Relaxed structures: R-3 MgTiO3(01-12) on R-3m Ba3P2O8(0001)

2 cells of MgTiO3(01-12) on 2 of Ba3P2O8(0001), with [01-1-1] along [1-210]; the film is strained by +2.4% and −4.3% in the plane and +1.5% along its normal. The learned potential PET-MAD placed the film on the substrate, for up to three pairs of terminations. DFT then relaxed up to 6 Å on each side of the interface, with the rest of the substrate held and the rest of the film rigid, and the same atoms of each slab alone.

The interface (18 Ba, 20 Mg, 108 O, 12 P and 20 Ti atoms), relaxed in r2SCAN+rVV10:
178
Lattice="5.575 0 0 0 9.6562 0 0 0 51.84" pbc="T T F"
Ba 2.788 4.827 6.528
Ba 0.001 9.655 6.528
O 2.78 0.162 6.955
O 1.535 2.342 6.961
O 4.044 2.331 6.963
O 5.567 4.99 6.955
O 1.256 7.159 6.963
O 4.322 7.17 6.961
P 2.786 1.609 7.498
P 5.573 6.437 7.498
O 2.785 1.602 9.041
Ba 0.001 3.222 8.999
O 5.572 6.43 9.041
Ba 2.788 8.05 8.999
O 2.788 4.827 9.053
O 0.001 9.655 9.053
P 0 0 10.593
P 2.788 4.828 10.593
O 0 1.455 11.114
O 1.528 4.101 11.114
O 4.047 4.101 11.114
O 2.787 6.283 11.114
O 1.26 8.929 11.114
O 4.315 8.929 11.114
Ba 2.787 1.609 11.655
Ba 0 6.438 11.655
Ba 0 3.219 13.38
Ba 2.787 8.047 13.38
O 1.26 0.727 13.921
O 4.315 0.727 13.921
O 2.787 3.373 13.921
O 1.528 5.556 13.921
O 4.047 5.556 13.921
O 0 8.201 13.921
P 0 0 14.451
P 2.787 4.828 14.451
O 0 0 15.985
Ba 2.787 1.609 16.001
O 0 3.219 16.017
O 2.787 4.828 15.985
Ba 0 6.438 16.001
O 2.787 8.047 16.017
P 0 3.219 17.552
P 2.787 8.047 17.552
O 1.26 2.491 18.082
O 4.315 2.491 18.082
O 0 4.673 18.082
O 1.528 7.319 18.082
O 4.047 7.319 18.082
O 2.787 9.502 18.082
Ba 0 0 18.622
Ba 2.787 4.828 18.622
Ba 2.787 1.609 20.348
Ba 0 6.438 20.348
O 4.064 8.743 20.777
O 5.558 1.794 20.917
O 1.244 3.997 20.862
O 2.802 6.547 20.88
O 4.296 3.997 20.955
O 1.542 8.711 21.013
P 0.001 3.257 21.434
P 2.857 8.003 21.425
O 2.778 1.506 22.885
O 3.09 7.952 22.936
O 0.079 3.303 22.962
Ba 5.457 9.609 23.011
Ba 2.651 4.881 23.143
O 0.571 7.059 24.055
P 2.725 1.549 24.425
O 1.455 0.823 24.943
O 2.697 2.997 24.932
O 3.957 0.821 25.002
O 4.454 5.405 24.951
P 0.007 6.356 25.3
Ba 5.498 3.039 25.586
Ba 2.554 8.193 25.764
O 1.19 5.655 26.029
O 5.01 7.439 26.275
O 0.933 3.439 28.014
Mg 1.887 5.195 27.999
O 1.151 8.59 27.989
O 3.838 4.414 28.074
O 3.914 9.355 28.078
Ti 5.039 7.947 28.202
Mg 2.018 0.543 28.595
Ti 4.834 3.092 28.77
O 3.268 6.826 28.819
O 0.312 6.252 28.996
O 3.303 1.959 29.16
O 0.333 1.403 29.362
Ti 4.297 5.616 29.81
Mg 1.7 7.638 29.876
Ti 4.437 0.486 29.998
Mg 1.729 2.963 29.952
O 5.231 8.479 30.189
O 2.446 4.76 30.334
O 5.174 3.867 30.352
O 2.51 9.421 30.423
O 4.238 6.112 31.612
O 4.3 1.188 31.72
O 1.565 2.167 31.819
O 1.531 6.989 31.811
Ti 2.345 0.519 32.108
Ti 2.341 5.359 32.071
Mg 5.176 7.801 32.109
Mg 5.16 2.967 32.152
O 3.501 3.884 32.95
O 0.891 4.46 32.858
O 0.89 9.29 32.856
O 3.505 8.695 32.976
Mg 4.815 0.527 33.687
Ti 2.052 2.97 33.716
Mg 4.815 5.355 33.687
Ti 2.052 7.798 33.716
O 2.84 1.34 33.995
O 2.84 6.168 33.995
O 0.098 2.288 34.098
O 0.098 7.116 34.098
O 1.911 3.623 35.457
O 1.911 8.451 35.457
O 4.747 4.572 35.563
O 4.747 9.401 35.563
Ti 5.534 2.94 35.838
Ti 5.534 7.769 35.838
Mg 2.77 0.555 35.869
Mg 2.77 5.383 35.869
O 4.082 2.029 36.598
O 4.082 6.857 36.598
O 1.111 1.469 36.706
O 1.111 6.297 36.706
Mg 2.423 2.941 37.436
Mg 2.423 7.769 37.436
Ti 5.235 0.556 37.465
Ti 5.235 5.384 37.465
O 0.448 3.754 37.743
O 0.448 8.582 37.743
O 3.282 4.702 37.846
O 3.282 9.53 37.846
O 5.094 1.209 39.206
O 5.094 6.037 39.206
O 2.355 2.159 39.311
O 2.355 6.987 39.311
Ti 3.142 0.526 39.586
Mg 0.378 2.969 39.617
Ti 3.142 5.355 39.586
Mg 0.378 7.797 39.617
O 1.69 4.442 40.346
O 1.69 9.271 40.346
O 4.305 3.867 40.442
O 4.305 8.695 40.442
Mg 0.02 0.516 41.173
Ti 2.852 2.977 41.206
Mg 0.02 5.345 41.173
Ti 2.852 7.805 41.206
O 3.643 1.334 41.482
O 3.643 6.162 41.482
O 0.909 2.263 41.61
O 0.909 7.091 41.61
O 2.72 3.642 42.916
O 2.72 8.47 42.916
O 5.572 4.572 43.044
O 5.572 9.401 43.044
Mg 3.47 0.623 43.382
Ti 0.797 2.832 43.374
Mg 3.47 5.451 43.382
Ti 0.797 7.66 43.374
O 4.841 2.084 44.117
O 4.841 6.912 44.117
O 1.886 1.521 44.275
O 1.886 6.349 44.275
Ti 0.253 0.358 44.794
Ti 0.253 5.186 44.794
Mg 3.184 3.066 44.883
Mg 3.184 7.894 44.883
O 1.306 3.809 45.194
O 1.306 8.637 45.194
O 4.183 4.698 45.317
O 4.183 9.526 45.317

The strained slab of R-3 MgTiO3(01-12) alone (20 Mg, 60 O and 20 Ti atoms), relaxed in r2SCAN+rVV10:
100
Lattice="5.575 0 0 0 9.6562 0 0 0 30.72" pbc="T T F"
O 1.025 3.623 6.69
O 1.025 8.451 6.69
O 3.889 4.521 6.806
O 3.889 9.349 6.806
Mg 2.015 0.435 7.114
Mg 2.014 5.263 7.114
Ti 4.946 3.147 7.209
Ti 4.946 7.975 7.208
O 3.314 1.983 7.726
O 3.313 6.812 7.725
O 0.358 1.417 7.892
O 0.358 6.245 7.892
Ti 4.401 0.672 8.626
Mg 1.733 2.879 8.622
Ti 4.401 5.501 8.626
Mg 1.733 7.708 8.622
O 5.201 3.761 8.961
O 5.201 8.589 8.961
O 2.475 4.68 9.088
O 2.475 9.508 9.088
O 4.287 1.238 10.393
O 4.287 6.066 10.393
O 1.554 2.167 10.521
O 1.554 6.996 10.52
Ti 2.344 0.526 10.798
Mg 5.171 2.986 10.833
Ti 2.344 5.355 10.798
Mg 5.171 7.814 10.833
O 0.892 4.465 11.562
O 0.892 9.294 11.562
O 3.505 3.881 11.668
O 3.505 8.709 11.668
Mg 4.817 0.533 12.394
Ti 2.054 2.976 12.423
Mg 4.817 5.361 12.394
Ti 2.054 7.804 12.423
O 2.842 1.346 12.701
O 2.842 6.174 12.701
O 0.101 2.294 12.805
O 0.101 7.122 12.805
O 1.913 3.629 14.164
O 1.913 8.457 14.164
O 4.749 4.579 14.269
O 4.749 9.407 14.269
Ti 5.536 2.946 14.544
Ti 5.536 7.775 14.544
Mg 2.772 0.561 14.575
Mg 2.772 5.389 14.575
O 4.084 2.035 15.305
O 4.084 6.863 15.305
O 1.114 1.475 15.412
O 1.114 6.303 15.412
Mg 2.425 2.947 16.142
Mg 2.425 7.775 16.142
Ti 5.237 0.562 16.171
Ti 5.237 5.39 16.171
O 0.45 3.76 16.45
O 0.45 8.588 16.45
O 3.284 4.708 16.553
O 3.284 9.536 16.553
O 5.096 1.215 17.912
O 5.096 6.043 17.912
O 2.357 2.165 18.018
O 2.357 6.993 18.018
Ti 3.144 0.532 18.293
Mg 0.38 2.975 18.324
Ti 3.144 5.361 18.293
Mg 0.38 7.803 18.324
O 4.307 3.873 19.149
O 1.692 4.449 19.053
O 4.307 8.701 19.149
O 1.692 9.277 19.053
Mg 0.022 0.523 19.879
Ti 2.855 2.983 19.912
Mg 0.022 5.351 19.879
Ti 2.855 7.811 19.912
O 3.645 1.34 20.189
O 3.645 6.168 20.189
O 0.911 2.269 20.316
O 0.911 7.097 20.316
O 2.723 3.648 21.623
O 2.723 8.476 21.623
O 0 4.579 21.751
O 0 9.407 21.751
Mg 3.472 0.629 22.088
Ti 0.799 2.838 22.08
Mg 3.472 5.457 22.088
Ti 0.799 7.667 22.08
O 4.843 2.09 22.824
O 4.843 6.918 22.824
O 1.888 1.527 22.982
O 1.888 6.355 22.982
Ti 0.255 0.364 23.5
Ti 0.255 5.192 23.5
Mg 3.187 3.072 23.589
Mg 3.187 7.9 23.589
O 1.308 3.815 23.9
O 1.308 8.643 23.9
O 4.185 4.704 24.024
O 4.185 9.532 24.024
